Relaxed structures: Al0.1875Ga0.8125As0.625Sb0.375/Al0.125Ga0.875As0.5Sb0.5 on InP(001)

Each layer is strained to the substrate's lattice, and an alloy is one quasirandom cell.

A superlattice of the two layers (Al8As31Ga40Sb17), relaxed in r2SCAN:
96
Lattice="8.3226 0 0 0 8.3226 0 0 0 34.9644" pbc="T T T"
Ga 4.173 4.195 0.686
Al 4.192 8.298 0.714
Ga 8.315 4.241 0.766
Al 8.294 8.235 0.813
As 2.111 4.191 2.086
As 6.215 4.189 2.141
As 2.112 8.293 2.084
As 6.211 8.295 2.173
Ga 2.151 2.083 3.423
Ga 6.156 2.09 3.513
Ga 2.114 6.241 3.511
Ga 6.217 6.234 3.591
As 4.112 2.083 4.921
As 0.047 6.24 4.921
Sb 0.034 2.088 4.974
As 4.124 6.24 4.958
Ga 4.078 0.002 6.334
Ga 4.074 4.16 6.329
Ga 0.105 4.283 6.427
Al 0.118 8.192 6.429
As 2.121 4.196 7.853
Sb 6.217 4.201 7.87
As 2.124 8.289 7.863
Sb 6.218 8.285 7.876
Ga 2.089 2.09 9.214
Ga 2.182 6.235 9.321
Ga 6.245 2.086 9.388
Ga 6.117 6.24 9.504
Sb 0.049 2.079 10.888
Sb 4.119 2.086 10.888
Sb 0.033 6.243 10.891
As 4.104 6.244 10.903
Ga 4.13 4.264 12.385
Al 4.123 8.212 12.392
Ga 0.022 4.164 12.481
Al 0.03 8.32 12.505
As 6.206 4.19 13.796
As 6.203 8.291 13.766
As 2.111 4.191 13.852
As 2.114 8.293 13.86
Ga 6.127 2.065 15.13
Ga 2.193 2.088 15.198
Ga 6.242 6.256 15.22
Ga 2.075 6.235 15.286
Sb 8.297 2.068 16.621
As 4.183 6.25 16.623
As 4.186 2.068 16.654
As 8.294 6.256 16.658
Ga 4.239 4.188 17.997
Ga 8.219 4.244 18.083
Ga 4.173 8.288 18.056
Al 8.312 8.229 18.157
Sb 2.098 4.181 19.53
As 6.201 4.191 19.501
As 2.11 8.282 19.491
As 6.211 8.293 19.495
Ga 6.17 2.075 20.846
Ga 2.17 1.957 20.941
Ga 6.206 6.25 20.936
Ga 2.103 6.345 21.034
As 4.198 2.041 22.346
Sb 8.302 2.05 22.399
As 4.187 6.271 22.39
As 8.286 6.285 22.356
Ga 4.166 4.149 23.704
Ga 4.249 0.001 23.809
Ga 8.32 4.287 23.802
Ga 8.211 8.209 23.91
Sb 2.115 4.202 25.347
Sb 6.209 4.185 25.343
As 6.197 8.279 25.337
Sb 2.102 8.29 25.36
Ga 6.24 1.962 26.771
Ga 2.074 2.087 26.888
Al 6.128 6.356 26.886
Ga 2.201 6.245 27.003
Sb 8.28 2.037 28.424
Sb 4.197 2.059 28.416
As 4.207 6.291 28.437
Sb 8.298 6.281 28.43
Ga 4.274 4.275 29.862
Ga 8.198 4.16 29.955
Ga 4.165 8.235 29.978
Al 0.007 8.318 30.105
Sb 2.107 4.183 31.364
As 6.203 4.195 31.404
As 2.123 8.289 31.435
As 6.209 8.297 31.417
Ga 2.212 2.003 32.836
Ga 6.13 2.085 32.761
Ga 6.24 6.246 32.853
Ga 2.078 6.306 32.927
Sb 8.309 2.069 34.25
As 4.193 2.068 34.3
As 4.183 6.259 34.267
As 8.299 6.261 34.296
